Relaxed structures: P4/mmm FePt(101) on Fd-3m YIr2(111)

2 cells of FePt(101) on 1 of YIr2(111), with [1-1-1] along [10-1]; the film is strained by −0.1% and −2.6% in the plane and +1.5% along its normal. The learned potential PET-MAD placed the film on the substrate, for up to three pairs of terminations. DFT then relaxed up to 6 Å on each side of the interface, with the rest of the substrate held and the rest of the film rigid, and the same atoms of each slab alone.

The strained slab of P4/mmm FePt(101) alone (12 Fe and 12 Pt atoms), relaxed in r2SCAN+rVV10:
24
Lattice="5.3129 0 0 -2.6565 4.6011 0 0 0 25.6" pbc="T T F"
Fe 4.613 1.159 7.199
Fe 3.284 3.46 7.199
Pt 1.979 1.175 7.373
Pt 0.651 3.476 7.373
Pt 0.289 0.188 9.425
Pt -1.04 2.489 9.425
Fe 2.937 0.183 9.58
Fe 1.609 2.484 9.58
Fe 0.306 1.72 11.704
Pt 2.981 1.734 11.712
Fe -1.022 4.021 11.704
Pt 1.653 4.035 11.712
Pt 1.662 0.962 13.915
Fe 4.319 0.962 13.915
Pt 0.334 3.263 13.915
Fe 2.991 3.263 13.915
Pt 0.264 0.155 16.144
Fe 2.921 0.155 16.144
Pt -1.064 2.455 16.144
Fe 1.592 2.455 16.144
Fe 0.194 1.648 18.373
Pt 2.851 1.648 18.373
Fe -1.134 3.949 18.373
Pt 1.522 3.949 18.373

The interface (12 Fe, 12 Ir, 12 Pt and 6 Y atoms), relaxed in r2SCAN+rVV10:
42
Lattice="5.3129 0 0 -2.6565 4.6011 0 0 0 38.4" pbc="T T F"
Ir 1.322 0.755 7.028
Ir 4.009 0.752 7.025
Ir 2.66 3.083 7.021
Y 0.005 3.065 8.292
Ir 2.662 1.535 9.142
Y -2.653 4.599 9.605
Ir -1.306 2.31 11.239
Ir 1.316 2.305 11.244
Ir 0.004 4.584 11.241
Y 0 0 12.886
Ir 0.009 3.07 13.476
Y 2.664 1.537 13.886
Ir 0.012 1.503 15.586
Ir -1.347 3.862 15.583
Ir 1.344 3.854 15.634
Y 2.65 1.541 17.127
Y -0.018 3.068 17.993
Ir -2.655 4.598 17.964
Pt 2.09 1.176 19.908
Fe -0.52 1.236 20.247
Fe -1.824 3.484 20.252
Pt 0.983 3.606 20.39
Pt 0.75 0.398 22.416
Pt -0.571 2.704 22.437
Fe 3.373 0.435 22.519
Fe 2.094 2.65 22.514
Fe 0.775 1.944 24.648
Fe -0.557 4.248 24.65
Pt 3.436 1.947 24.69
Pt 2.104 4.246 24.677
Fe -0.58 1.161 26.876
Pt 2.076 1.161 26.876
Fe -1.909 3.461 26.876
Pt 0.748 3.461 26.876
Pt 0.678 0.354 29.105
Fe 3.334 0.354 29.105
Pt -0.65 2.654 29.105
Fe 2.006 2.654 29.105
Fe 0.608 1.847 31.334
Pt 3.264 1.847 31.334
Fe -0.72 4.147 31.334
Pt 1.936 4.147 31.334
